Relaxed structures from a DFT study of C at the Σ9 (114)[1-10] symmetric tilt grain boundary in bcc W

They can include metastable forms and reference structures, such as a clean host or a free molecule. Learned potentials proposed many of the starting structures, and made any amorphous part.

A periodic cell (CW136), relaxed in r2SCAN with the first 16 atoms held:
137
Lattice="8.9633 0 0 0 9.507 0 0 0 26.0919" pbc="T T T"
W 3.361 2.418 0.053
W 7.843 2.418 0.053
W 1.12 7.172 0.053
W 5.602 7.172 0.053
W 1.12 4.507 0.353
W 5.602 4.507 0.353
W 3.361 9.26 0.353
W 7.843 9.26 0.353
W 1.12 1.887 1.449
W 5.602 1.887 1.449
W 3.361 6.64 1.449
W 7.843 6.64 1.449
W 1.12 1.801 24.786
W 5.602 1.801 24.786
W 3.361 6.554 24.786
W 7.843 6.554 24.786
W 3.361 4.04 2.115
W 7.843 4.041 2.116
W 1.121 8.793 2.117
W 5.602 8.793 2.117
W 3.361 1.346 2.861
W 7.842 1.346 2.862
W 1.12 6.099 2.86
W 5.601 6.099 2.86
W 1.12 3.477 3.602
W 5.602 3.477 3.602
W 3.361 8.23 3.602
W 7.842 8.23 3.602
W 1.12 0.815 4.363
W 5.602 0.815 4.363
W 3.361 5.569 4.365
W 7.842 5.568 4.364
W 3.361 2.938 5.089
W 7.842 2.938 5.09
W 1.12 7.692 5.091
W 5.602 7.692 5.091
W 3.361 0.297 5.839
W 7.843 0.299 5.841
W 1.121 5.052 5.84
W 5.602 5.052 5.84
W 1.122 2.41 6.592
W 5.601 2.41 6.593
W 3.361 7.164 6.589
W 7.843 7.164 6.593
W 3.361 4.522 7.345
W 7.842 4.518 7.34
W 1.121 9.273 7.337
W 5.6 9.273 7.337
W 3.361 1.887 8.075
W 7.843 1.886 8.074
W 1.118 6.64 8.075
W 5.603 6.64 8.075
W 1.118 4.003 8.816
W 5.605 4.003 8.815
W 3.361 8.748 8.815
W 7.843 8.761 8.817
W 1.121 1.343 9.583
W 5.601 1.343 9.583
W 3.36 6.085 9.575
W 7.843 6.094 9.575
W 3.361 3.488 10.347
W 7.842 3.477 10.349
W 1.119 8.225 10.332
W 5.602 8.225 10.332
W 3.36 0.787 10.99
W 7.842 0.77 11.013
W 1.12 5.518 11.015
W 5.601 5.518 11.013
W 1.12 2.942 11.74
W 5.603 2.943 11.74
W 7.842 7.688 11.729
W 3.36 7.715 11.765
C 3.363 0.07 13.123
W 3.363 2.319 13.115
W 7.843 2.306 13.113
W 1.074 7.026 13.099
W 5.647 7.024 13.099
W 1.18 0.172 13.302
W 5.545 0.168 13.293
W 7.843 4.981 13.348
W 3.36 5.028 13.377
W 1.118 2.877 14.498
W 5.608 2.878 14.499
W 7.842 7.64 14.497
W 3.363 7.664 14.471
W 7.844 0.727 15.196
W 1.126 5.475 15.183
W 5.598 5.474 15.184
W 3.363 0.754 15.254
W 3.363 3.427 15.911
W 7.844 3.42 15.911
W 1.121 8.177 15.904
W 5.604 8.177 15.904
W 1.119 1.287 16.66
W 5.607 1.287 16.66
W 3.363 6.035 16.655
W 7.844 6.039 16.651
W 1.119 3.942 17.42
W 5.605 3.942 17.42
W 3.362 8.686 17.424
W 7.844 8.697 17.417
W 1.12 6.573 18.147
W 5.605 6.573 18.147
W 3.363 1.822 18.158
W 7.844 1.821 18.154
W 3.362 4.458 18.896
W 7.843 4.456 18.898
W 1.121 9.207 18.897
W 5.603 9.208 18.897
W 1.121 2.344 19.649
W 5.602 2.343 19.649
W 7.843 7.095 19.646
W 3.361 7.094 19.651
W 3.361 0.231 20.399
W 7.843 0.232 20.397
W 1.121 4.985 20.395
W 5.602 4.985 20.395
W 3.361 2.863 21.136
W 7.844 2.864 21.134
W 1.12 7.616 21.133
W 5.603 7.616 21.133
W 1.121 0.74 21.871
W 5.603 0.74 21.871
W 3.362 5.494 21.869
W 7.844 5.494 21.87
W 1.121 3.403 22.639
W 5.602 3.402 22.638
W 3.361 8.155 22.638
W 7.843 8.155 22.637
W 3.361 1.265 23.401
W 7.843 1.266 23.399
W 1.121 6.02 23.4
W 5.602 6.02 23.399
W 3.363 3.977 24.076
W 7.844 3.977 24.075
W 1.121 8.729 24.073
W 5.603 8.729 24.073

A periodic cell (CW136), relaxed in r2SCAN with the first 16 atoms held:
137
Lattice="8.9633 0 0 0 9.507 0 0 0 26.0919" pbc="T T T"
W 3.361 2.418 0.053
W 7.843 2.418 0.053
W 1.12 7.172 0.053
W 5.602 7.172 0.053
W 1.12 4.507 0.353
W 5.602 4.507 0.353
W 3.361 9.26 0.353
W 7.843 9.26 0.353
W 1.12 1.887 1.449
W 5.602 1.887 1.449
W 3.361 6.64 1.449
W 7.843 6.64 1.449
W 1.12 1.801 24.786
W 5.602 1.801 24.786
W 3.361 6.554 24.786
W 7.843 6.554 24.786
W 3.361 4.043 2.115
W 7.841 4.043 2.115
W 1.119 8.796 2.116
W 5.601 8.797 2.116
W 3.36 1.351 2.862
W 7.842 1.351 2.863
W 1.12 6.103 2.858
W 5.601 6.104 2.86
W 1.12 3.486 3.595
W 5.601 3.484 3.599
W 3.361 8.236 3.6
W 7.841 8.236 3.6
W 1.12 0.822 4.36
W 5.601 0.824 4.362
W 3.361 5.577 4.363
W 7.842 5.577 4.363
W 3.361 2.949 5.088
W 7.841 2.948 5.088
W 1.12 7.698 5.087
W 5.601 7.701 5.094
W 3.364 0.308 5.839
W 7.84 0.308 5.839
W 1.12 5.066 5.836
W 5.602 5.064 5.838
W 1.12 2.433 6.564
W 5.602 2.423 6.588
W 3.362 7.176 6.594
W 7.842 7.177 6.593
W 3.363 4.535 7.337
W 7.841 4.535 7.337
W 1.12 9.274 7.325
W 5.601 9.283 7.343
W 3.38 1.902 8.071
W 7.824 1.902 8.071
W 1.121 6.66 8.081
W 5.602 6.657 8.08
W 1.12 4.033 8.812
W 5.602 4.025 8.815
W 3.361 8.773 8.822
W 7.842 8.773 8.822
W 1.12 1.414 9.424
W 5.601 1.354 9.597
W 3.358 6.114 9.584
W 7.845 6.114 9.583
W 3.366 3.494 10.342
W 7.838 3.493 10.342
W 1.12 8.26 10.39
W 5.601 8.255 10.354
W 1.12 5.516 11.023
W 5.603 5.531 11.012
W 3.328 0.771 11.056
W 7.875 0.771 11.055
C 1.12 0.723 11.409
W 1.12 2.883 11.745
W 5.603 2.955 11.734
W 3.384 7.658 11.755
W 7.82 7.658 11.756
W 3.4 2.358 13.129
W 7.808 2.358 13.128
W 1.121 7.037 13.111
W 5.602 7.063 13.108
W 5.603 0.226 13.325
W 1.122 0.207 13.414
W 3.359 4.99 13.437
W 7.846 4.99 13.434
W 1.122 2.88 14.501
W 5.604 2.873 14.507
W 3.36 7.616 14.505
W 7.845 7.616 14.505
W 3.364 0.713 15.17
W 7.842 0.713 15.17
W 1.121 5.46 15.194
W 5.603 5.464 15.189
W 3.361 3.404 15.93
W 7.846 3.404 15.931
W 1.122 8.148 15.93
W 5.603 8.163 15.91
W 1.122 1.264 16.657
W 5.603 1.27 16.659
W 3.365 6.025 16.665
W 7.842 6.025 16.664
W 1.121 3.925 17.426
W 5.603 3.927 17.424
W 3.363 8.683 17.423
W 7.843 8.683 17.423
W 3.362 1.803 18.149
W 7.844 1.803 18.149
W 1.121 6.558 18.153
W 5.603 6.56 18.151
W 3.361 4.445 18.903
W 7.844 4.445 18.903
W 1.121 9.198 18.897
W 5.602 9.198 18.896
W 1.12 2.331 19.651
W 5.602 2.332 19.651
W 3.361 7.087 19.652
W 7.842 7.087 19.652
W 3.361 0.223 20.398
W 7.843 0.223 20.399
W 1.121 4.976 20.399
W 5.602 4.977 20.398
W 3.362 2.855 21.134
W 7.843 2.855 21.134
W 1.121 7.608 21.135
W 5.602 7.609 21.134
W 1.121 0.734 21.872
W 5.603 0.734 21.871
W 3.362 5.488 21.873
W 7.843 5.487 21.873
W 1.121 3.397 22.638
W 5.603 3.397 22.639
W 3.361 8.15 22.638
W 7.843 8.15 22.638
W 3.361 1.261 23.403
W 7.842 1.262 23.403
W 1.12 6.016 23.401
W 5.602 6.016 23.401
W 3.361 3.974 24.073
W 7.844 3.974 24.073
W 1.121 8.727 24.073
W 5.603 8.727 24.073

A periodic cell (CW136), relaxed in r2SCAN with the first 16 atoms held:
137
Lattice="8.9633 0 0 0 9.507 0 0 0 26.0919" pbc="T T T"
W 3.361 2.418 0.053
W 7.843 2.418 0.053
W 1.12 7.172 0.053
W 5.602 7.172 0.053
W 1.12 4.507 0.353
W 5.602 4.507 0.353
W 3.361 9.26 0.353
W 7.843 9.26 0.353
W 1.12 1.887 1.449
W 5.602 1.887 1.449
W 3.361 6.64 1.449
W 7.843 6.64 1.449
W 1.12 1.801 24.786
W 5.602 1.801 24.786
W 3.361 6.554 24.786
W 7.843 6.554 24.786
W 3.361 4.038 2.116
W 7.842 4.038 2.116
W 1.12 8.793 2.116
W 5.602 8.793 2.115
W 3.359 1.343 2.861
W 7.843 1.343 2.861
W 1.119 6.095 2.857
W 5.601 6.096 2.858
W 1.12 3.473 3.602
W 5.601 3.473 3.6
W 3.361 8.228 3.6
W 7.842 8.228 3.6
W 1.12 0.811 4.361
W 5.601 0.811 4.361
W 3.361 5.564 4.36
W 7.842 5.564 4.36
W 3.36 2.932 5.088
W 7.843 2.932 5.088
W 1.12 7.687 5.088
W 5.601 7.688 5.087
W 3.36 0.293 5.84
W 7.843 0.293 5.84
W 1.12 5.046 5.834
W 5.602 5.045 5.835
W 1.12 2.402 6.591
W 5.602 2.403 6.588
W 3.361 7.158 6.586
W 7.843 7.158 6.585
W 3.36 4.51 7.334
W 7.843 4.51 7.333
W 1.12 9.267 7.336
W 5.602 9.265 7.333
W 3.361 1.875 8.078
W 7.842 1.875 8.078
W 1.121 6.63 8.065
W 5.602 6.632 8.065
W 1.12 3.99 8.81
W 5.602 3.996 8.807
W 3.361 8.75 8.812
W 7.843 8.751 8.812
W 1.12 1.331 9.595
W 5.602 1.337 9.57
W 3.365 6.084 9.564
W 7.838 6.084 9.564
W 3.36 3.471 10.337
W 7.844 3.471 10.335
W 1.121 8.195 10.309
W 5.601 8.228 10.334
W 3.366 0.762 11.033
W 7.838 0.762 11.033
W 1.12 5.515 10.997
W 5.602 5.51 10.998
W 5.603 2.934 11.727
W 3.365 7.659 11.717
W 7.84 7.66 11.717
W 1.12 2.958 11.757
W 1.122 0.225 12.823
W 3.398 2.355 13.091
W 7.809 2.354 13.091
W 1.122 7.047 13.08
W 5.603 7.072 13.074
W 5.602 0.239 13.366
W 3.357 4.994 13.429
W 7.849 4.992 13.425
W 1.121 2.811 14.511
W 5.603 2.876 14.498
W 3.379 7.61 14.467
W 7.828 7.609 14.467
C 1.12 0.658 14.84
W 3.325 0.724 15.164
W 7.879 0.722 15.165
W 1.122 5.466 15.162
W 5.604 5.483 15.178
W 3.366 3.421 15.92
W 7.841 3.421 15.92
W 1.123 8.214 15.856
W 5.603 8.185 15.893
W 5.603 1.282 16.642
W 3.359 6.053 16.645
W 7.848 6.053 16.646
W 1.122 1.347 16.826
W 1.122 3.968 17.421
W 5.603 3.954 17.415
W 3.362 8.703 17.417
W 7.843 8.703 17.417
W 1.122 6.584 18.141
W 5.603 6.582 18.14
W 3.38 1.829 18.162
W 7.826 1.829 18.162
W 3.364 4.468 18.9
W 7.841 4.468 18.899
W 1.121 9.2 18.91
W 5.603 9.213 18.891
W 3.362 7.102 19.646
W 7.842 7.102 19.647
W 1.121 2.361 19.679
W 5.602 2.351 19.653
W 3.365 0.236 20.403
W 7.84 0.236 20.403
W 1.121 4.995 20.398
W 5.602 4.994 20.397
W 3.363 2.87 21.137
W 7.842 2.87 21.136
W 1.121 7.618 21.137
W 5.602 7.621 21.13
W 1.121 0.744 21.874
W 5.603 0.746 21.871
W 3.362 5.499 21.871
W 7.843 5.499 21.871
W 1.121 3.409 22.647
W 5.602 3.407 22.64
W 3.362 8.158 22.64
W 7.842 8.158 22.64
W 3.361 1.269 23.402
W 7.842 1.269 23.402
W 1.121 6.023 23.401
W 5.602 6.022 23.401
W 3.363 3.979 24.078
W 7.842 3.979 24.077
W 1.121 8.73 24.073
W 5.603 8.73 24.072

A periodic cell (CW136), relaxed in r2SCAN with the first 16 atoms held:
137
Lattice="8.9633 0 0 0 9.507 0 0 0 26.0919" pbc="T T T"
W 3.361 2.418 0.053
W 7.843 2.418 0.053
W 1.12 7.172 0.053
W 5.602 7.172 0.053
W 1.12 4.507 0.353
W 5.602 4.507 0.353
W 3.361 9.26 0.353
W 7.843 9.26 0.353
W 1.12 1.887 1.449
W 5.602 1.887 1.449
W 3.361 6.64 1.449
W 7.843 6.64 1.449
W 1.12 1.801 24.786
W 5.602 1.801 24.786
W 3.361 6.554 24.786
W 7.843 6.554 24.786
W 3.361 4.035 2.116
W 7.842 4.035 2.117
W 1.121 8.787 2.116
W 5.601 8.789 2.116
W 3.361 1.338 2.856
W 7.842 1.337 2.856
W 1.12 6.09 2.861
W 5.602 6.091 2.859
W 1.12 3.469 3.598
W 5.603 3.468 3.6
W 3.361 8.22 3.599
W 7.842 8.22 3.598
W 1.12 0.801 4.358
W 5.603 0.802 4.36
W 3.361 5.556 4.362
W 7.843 5.555 4.363
W 3.362 2.924 5.088
W 7.843 2.924 5.086
W 1.121 7.669 5.088
W 5.603 7.675 5.088
W 3.365 0.279 5.83
W 7.844 0.281 5.832
W 1.121 5.03 5.845
W 5.602 5.037 5.838
W 1.123 2.393 6.572
W 5.606 2.394 6.586
W 3.361 7.14 6.59
W 7.845 7.142 6.586
W 3.361 4.5 7.335
W 7.846 4.494 7.343
W 1.122 9.236 7.318
W 5.605 9.246 7.333
W 3.377 1.854 8.059
W 7.838 1.859 8.063
W 1.125 6.604 8.093
W 5.6 6.616 8.069
W 1.129 3.952 8.828
W 5.601 3.995 8.807
W 3.367 8.726 8.807
W 7.843 8.728 8.805
W 1.126 1.267 9.474
W 5.619 1.318 9.568
W 3.357 6.063 9.59
W 7.845 6.081 9.565
W 3.375 3.447 10.315
W 5.609 8.201 10.346
W 7.846 3.454 10.36
W 1.122 8.202 10.351
W 3.427 0.719 11.017
W 7.834 0.725 11.021
W 5.603 5.515 11.015
W 1.066 5.405 11.105
W 1.25 2.556 11.678
W 5.592 2.928 11.719
W 3.355 7.65 11.73
W 7.838 7.659 11.739
C 8.945 4.008 12.277
W 3.417 2.361 13.113
W 7.832 2.361 13.074
W 1.122 7.118 13.108
W 5.593 7.108 13.107
W 5.632 0.271 13.378
W 3.397 5.043 13.443
W 1.124 0.267 13.527
W 7.78 5.109 13.552
W 5.613 2.921 14.502
W 1.133 2.96 14.471
W 3.361 7.67 14.501
W 7.834 7.694 14.516
W 3.363 0.762 15.18
W 7.843 0.77 15.17
W 1.131 5.545 15.21
W 5.568 5.526 15.212
W 3.355 3.454 15.915
W 7.846 3.464 15.912
W 1.119 8.221 15.924
W 5.596 8.215 15.923
W 1.119 1.335 16.654
W 5.604 1.324 16.662
W 3.357 6.079 16.674
W 7.835 6.085 16.677
W 1.117 3.974 17.422
W 5.598 3.973 17.43
W 3.358 8.731 17.428
W 7.839 8.732 17.433
W 7.842 1.849 18.147
W 3.359 1.851 18.147
W 1.116 6.606 18.159
W 5.598 6.605 18.16
W 3.357 4.482 18.903
W 7.84 4.484 18.9
W 1.118 9.242 18.899
W 5.599 9.239 18.901
W 1.117 2.369 19.654
W 5.6 2.368 19.655
W 3.357 7.123 19.657
W 7.839 7.125 19.659
W 3.358 0.255 20.4
W 7.84 0.257 20.401
W 1.117 5.009 20.399
W 5.6 5.008 20.403
W 3.358 2.882 21.134
W 7.841 2.883 21.134
W 1.119 7.637 21.137
W 5.599 7.637 21.137
W 1.119 0.756 21.873
W 5.6 0.757 21.873
W 3.36 5.511 21.874
W 7.841 5.51 21.873
W 1.119 3.415 22.641
W 5.6 3.415 22.643
W 3.36 8.169 22.643
W 7.842 8.169 22.644
W 3.36 1.276 23.401
W 7.842 1.277 23.401
W 1.119 6.029 23.402
W 5.601 6.029 23.402
W 3.36 3.981 24.076
W 7.843 3.982 24.075
W 1.12 8.737 24.077
W 5.602 8.736 24.077

A periodic cell (CW136), relaxed in r2SCAN with the first 16 atoms held:
137
Lattice="8.9633 0 0 0 9.507 0 0 0 26.0919" pbc="T T T"
W 3.361 2.418 0.053
W 7.843 2.418 0.053
W 1.12 7.172 0.053
W 5.602 7.172 0.053
W 1.12 4.507 0.353
W 5.602 4.507 0.353
W 3.361 9.26 0.353
W 7.843 9.26 0.353
W 1.12 1.887 1.449
W 5.602 1.887 1.449
W 3.361 6.64 1.449
W 7.843 6.64 1.449
W 1.12 1.801 24.786
W 5.602 1.801 24.786
W 3.361 6.554 24.786
W 7.843 6.554 24.786
W 3.359 4.045 2.115
W 7.84 4.044 2.117
W 1.118 8.799 2.115
W 5.599 8.799 2.114
W 3.357 1.355 2.862
W 7.84 1.354 2.861
W 1.116 6.106 2.86
W 5.599 6.108 2.861
W 1.115 3.487 3.601
W 5.597 3.488 3.598
W 3.356 8.241 3.598
W 7.838 8.241 3.6
W 1.114 0.829 4.362
W 5.596 0.83 4.362
W 3.354 5.582 4.361
W 7.837 5.581 4.362
W 3.352 2.953 5.09
W 7.838 2.954 5.091
W 1.112 7.709 5.088
W 5.596 7.709 5.087
W 3.352 0.317 5.839
W 7.835 0.32 5.839
W 1.112 5.071 5.839
W 5.594 5.07 5.835
W 1.11 2.432 6.59
W 5.595 2.431 6.586
W 3.351 7.185 6.583
W 7.834 7.187 6.585
W 3.349 4.539 7.332
W 7.833 4.544 7.34
W 1.109 9.3 7.339
W 5.592 9.296 7.333
W 3.35 1.912 8.08
W 7.833 1.909 8.082
W 1.107 6.668 8.072
W 5.589 6.665 8.07
W 1.109 4.028 8.821
W 5.588 4.031 8.807
W 3.35 8.788 8.808
W 7.828 8.787 8.811
W 1.111 1.386 9.596
W 5.592 1.377 9.565
W 3.347 6.128 9.556
W 7.823 6.134 9.571
W 3.344 3.513 10.343
W 7.832 3.505 10.332
W 1.109 8.262 10.318
W 5.582 8.272 10.328
W 3.357 0.792 11.025
W 7.825 0.813 11.048
W 1.126 5.594 11.008
W 5.55 5.557 11.004
W 5.596 2.958 11.724
W 3.354 7.706 11.725
W 7.813 7.745 11.738
W 1.131 3.014 11.78
W 1.111 0.282 12.726
W 7.779 5.127 12.688
W 3.413 2.334 13.1
W 7.825 2.362 13.149
W 1.123 7.133 13.114
W 5.579 7.095 13.1
W 5.661 0.245 13.341
W 3.4 4.992 13.359
C 8.943 3.995 13.921
W 5.599 2.882 14.504
W 3.357 7.621 14.491
W 7.846 7.609 14.508
W 1.256 2.562 14.564
W 1.083 5.384 15.105
W 3.42 0.684 15.205
W 7.853 0.683 15.19
W 5.614 5.477 15.195
W 3.388 3.389 15.932
W 7.862 3.411 15.881
W 5.623 8.136 15.908
W 1.129 8.157 15.899
W 3.368 6.012 16.637
W 5.63 1.258 16.652
W 7.855 6.025 16.679
W 1.139 1.217 16.753
W 1.142 3.902 17.405
W 5.614 3.932 17.424
W 3.377 8.667 17.426
W 7.851 8.671 17.433
W 1.134 6.543 18.137
W 3.385 1.793 18.171
W 7.85 1.801 18.161
W 5.609 6.553 18.158
W 3.37 4.44 18.898
W 7.855 4.433 18.892
W 1.131 9.177 18.915
W 5.613 9.188 18.899
W 5.614 2.328 19.65
W 3.369 7.076 19.648
W 1.13 2.327 19.663
W 7.853 7.078 19.653
W 3.372 0.215 20.405
W 7.851 0.215 20.403
W 1.13 4.965 20.39
W 5.61 4.972 20.398
W 3.37 2.852 21.136
W 7.849 2.851 21.137
W 1.128 7.595 21.136
W 5.609 7.603 21.135
W 1.127 0.729 21.874
W 5.609 0.729 21.871
W 3.368 5.483 21.871
W 7.849 5.482 21.869
W 1.126 3.395 22.642
W 5.607 3.393 22.637
W 3.367 8.146 22.638
W 7.847 8.146 22.643
W 3.365 1.258 23.406
W 7.845 1.259 23.403
W 1.124 6.012 23.397
W 5.605 6.011 23.403
W 3.365 3.973 24.074
W 7.846 3.972 24.073
W 1.124 8.725 24.075
W 5.605 8.726 24.074

A periodic cell (CW136), relaxed in r2SCAN with the first 16 atoms held:
137
Lattice="8.9633 0 0 0 9.507 0 0 0 26.0919" pbc="T T T"
W 3.361 2.418 0.053
W 7.843 2.418 0.053
W 1.12 7.172 0.053
W 5.602 7.172 0.053
W 1.12 4.507 0.353
W 5.602 4.507 0.353
W 3.361 9.26 0.353
W 7.843 9.26 0.353
W 1.12 1.887 1.449
W 5.602 1.887 1.449
W 3.361 6.64 1.449
W 7.843 6.64 1.449
W 1.12 1.801 24.786
W 5.602 1.801 24.786
W 3.361 6.554 24.786
W 7.843 6.554 24.786
W 3.363 4.039 2.116
W 7.847 4.041 2.115
W 1.124 8.796 2.114
W 5.605 8.795 2.112
W 3.365 1.348 2.861
W 7.848 1.348 2.86
W 1.124 6.098 2.859
W 5.604 6.098 2.857
W 1.126 3.477 3.604
W 5.607 3.477 3.598
W 3.366 8.233 3.596
W 7.849 8.233 3.597
W 1.129 0.819 4.362
W 5.609 0.817 4.36
W 3.367 5.567 4.362
W 7.85 5.572 4.36
W 3.368 2.937 5.095
W 7.849 2.942 5.085
W 1.13 7.695 5.082
W 5.611 7.693 5.081
W 3.374 0.301 5.837
W 7.859 0.305 5.835
W 1.126 5.053 5.839
W 5.608 5.053 5.832
W 1.135 2.411 6.604
W 5.611 2.416 6.581
W 3.372 7.161 6.574
W 7.856 7.172 6.581
W 3.364 4.512 7.342
W 7.852 4.526 7.328
W 1.139 9.282 7.334
W 5.624 9.269 7.322
W 3.379 1.876 8.092
W 7.86 1.9 8.059
W 5.616 6.635 8.054
W 1.131 6.656 8.057
W 1.114 4.022 8.833
W 5.596 4.011 8.804
W 3.387 8.739 8.789
W 7.877 8.781 8.809
W 5.658 1.355 9.539
W 1.146 1.367 9.633
W 3.38 6.082 9.555
W 7.841 6.122 9.557
W 7.8 3.514 10.322
W 1.159 8.248 10.335
W 5.666 8.196 10.324
W 3.329 3.465 10.378
W 3.654 0.591 11.034
W 7.841 0.802 11.025
W 5.598 5.513 11.011
W 1.109 5.633 10.977
C 2.105 1.711 11.5
W 5.579 2.941 11.739
W 3.393 7.594 11.74
W 7.863 7.707 11.735
W 0.9 3.227 11.891
W 3.307 2.323 13.094
W 7.751 2.35 13.133
W 1.122 7.114 13.107
W 5.618 7.074 13.1
W 5.564 0.235 13.395
W 1.048 0.268 13.451
W 3.334 4.991 13.466
W 7.804 5.015 13.48
W 5.558 2.874 14.512
W 3.356 7.635 14.497
W 7.83 7.632 14.501
W 1.077 2.877 14.553
W 3.336 0.728 15.174
W 7.822 0.716 15.188
W 1.1 5.478 15.174
W 5.582 5.479 15.182
W 3.342 3.416 15.923
W 7.81 3.416 15.936
W 1.108 8.171 15.918
W 5.582 8.168 15.917
W 1.101 1.28 16.677
W 5.579 1.279 16.669
W 3.342 6.04 16.666
W 7.826 6.039 16.669
W 1.102 3.94 17.431
W 5.58 3.941 17.429
W 3.346 8.692 17.427
W 7.827 8.691 17.426
W 3.346 1.813 18.153
W 7.824 1.813 18.158
W 1.106 6.567 18.151
W 5.587 6.568 18.151
W 3.346 4.455 18.902
W 7.827 4.455 18.904
W 1.106 9.205 18.902
W 5.588 9.206 18.901
W 1.107 2.341 19.657
W 5.589 2.341 19.656
W 3.348 7.095 19.655
W 7.83 7.094 19.656
W 3.351 0.23 20.402
W 7.832 0.23 20.402
W 1.108 4.985 20.401
W 5.59 4.985 20.402
W 3.35 2.861 21.136
W 7.833 2.862 21.136
W 1.111 7.614 21.136
W 5.593 7.614 21.136
W 1.113 0.739 21.875
W 5.594 0.739 21.873
W 3.353 5.493 21.874
W 7.835 5.493 21.875
W 1.114 3.401 22.641
W 5.596 3.401 22.641
W 3.355 8.154 22.641
W 7.836 8.155 22.642
W 3.356 1.265 23.403
W 7.838 1.265 23.404
W 1.116 6.019 23.403
W 5.597 6.019 23.404
W 3.357 3.976 24.075
W 7.839 3.976 24.075
W 1.117 8.729 24.074
W 5.599 8.73 24.075

A periodic cell (CW135), relaxed in r2SCAN with the first 16 atoms held:
136
Lattice="8.9633 0 0 0 9.507 0 0 0 26.0919" pbc="T T T"
W 3.361 2.418 0.053
W 7.843 2.418 0.053
W 1.12 7.172 0.053
W 5.602 7.172 0.053
W 1.12 4.507 0.353
W 5.602 4.507 0.353
W 3.361 9.26 0.353
W 7.843 9.26 0.353
W 1.12 1.887 1.449
W 5.602 1.887 1.449
W 3.361 6.64 1.449
W 7.843 6.64 1.449
W 1.12 1.801 24.786
W 5.602 1.801 24.786
W 3.361 6.554 24.786
W 7.843 6.554 24.786
W 3.362 4.048 2.127
W 7.841 4.044 2.13
W 1.12 8.798 2.13
W 5.602 8.797 2.13
W 3.361 1.356 2.881
W 7.843 1.356 2.879
W 1.121 6.111 2.876
W 5.601 6.112 2.877
W 1.12 3.492 3.613
W 5.603 3.49 3.618
W 3.362 8.243 3.624
W 7.844 8.244 3.619
W 1.121 0.833 4.387
W 5.602 0.832 4.384
W 3.363 5.589 4.389
W 7.843 5.588 4.386
W 3.364 2.963 5.116
W 7.841 2.959 5.113
W 1.124 7.713 5.12
W 5.605 7.715 5.121
W 3.363 0.318 5.872
W 7.844 0.32 5.874
W 1.126 5.082 5.869
W 5.601 5.083 5.867
W 1.125 2.445 6.595
W 5.593 2.435 6.616
W 3.365 7.203 6.64
W 7.85 7.19 6.621
W 7.845 4.539 7.361
W 3.361 4.576 7.387
W 1.135 9.295 7.382
W 5.6 9.301 7.386
W 3.364 1.93 8.104
W 7.826 1.907 8.105
W 1.137 6.681 8.133
W 5.598 6.666 8.111
W 1.124 4.04 8.838
W 5.603 4.031 8.837
W 3.388 8.795 8.913
W 7.861 8.786 8.853
W 1.138 1.411 9.53
W 7.862 6.142 9.594
W 5.534 1.353 9.658
W 3.347 6.178 9.701
W 7.841 3.501 10.356
W 3.368 3.554 10.365
W 5.594 8.251 10.398
W 1.194 8.41 10.496
W 7.789 0.781 11.03
W 1.1 5.508 11.032
W 5.623 5.528 11.017
C 1.896 0.821 11.569
W 1.085 2.86 11.723
W 5.611 2.97 11.724
W 7.856 7.685 11.762
W 3.44 8.891 11.981
W 3.349 2.043 12.848
W 1.205 7.075 13.021
W 5.55 7.085 13.024
W 7.826 2.341 13.104
W 3.332 4.9 13.221
W 1.011 0.222 13.437
W 5.706 0.223 13.389
W 7.849 5.021 13.413
W 5.559 2.825 14.432
W 1.133 2.854 14.45
W 3.362 7.584 14.395
W 7.847 7.598 14.472
W 3.354 0.679 15.101
W 5.584 5.445 15.091
W 1.125 5.451 15.095
W 7.825 0.709 15.171
W 3.354 3.363 15.821
W 7.831 3.4 15.878
W 1.126 8.123 15.874
W 5.589 8.129 15.868
W 1.117 1.249 16.611
W 5.59 1.252 16.613
W 3.359 5.99 16.6
W 7.837 6.006 16.612
W 1.113 3.91 17.368
W 5.593 3.908 17.361
W 3.356 8.656 17.362
W 7.838 8.661 17.39
W 3.355 1.788 18.099
W 7.837 1.794 18.117
W 1.12 6.537 18.102
W 5.595 6.538 18.103
W 3.357 4.427 18.847
W 7.838 4.431 18.86
W 1.118 9.182 18.858
W 5.594 9.182 18.858
W 1.116 2.319 19.614
W 5.597 2.321 19.614
W 3.357 7.071 19.613
W 7.839 7.071 19.616
W 3.357 0.209 20.362
W 7.839 0.212 20.369
W 1.116 4.962 20.363
W 5.598 4.962 20.362
W 3.358 2.844 21.103
W 7.84 2.843 21.107
W 1.116 7.596 21.104
W 5.599 7.596 21.105
W 1.119 0.725 21.848
W 5.599 0.725 21.848
W 3.359 5.477 21.846
W 7.84 5.478 21.849
W 1.118 3.387 22.616
W 5.6 3.388 22.616
W 3.359 8.141 22.616
W 7.841 8.141 22.616
W 3.359 1.258 23.384
W 7.841 1.256 23.387
W 1.121 6.01 23.385
W 5.6 6.011 23.385
W 3.361 3.969 24.058
W 7.842 3.969 24.058
W 1.119 8.722 24.058
W 5.601 8.721 24.058
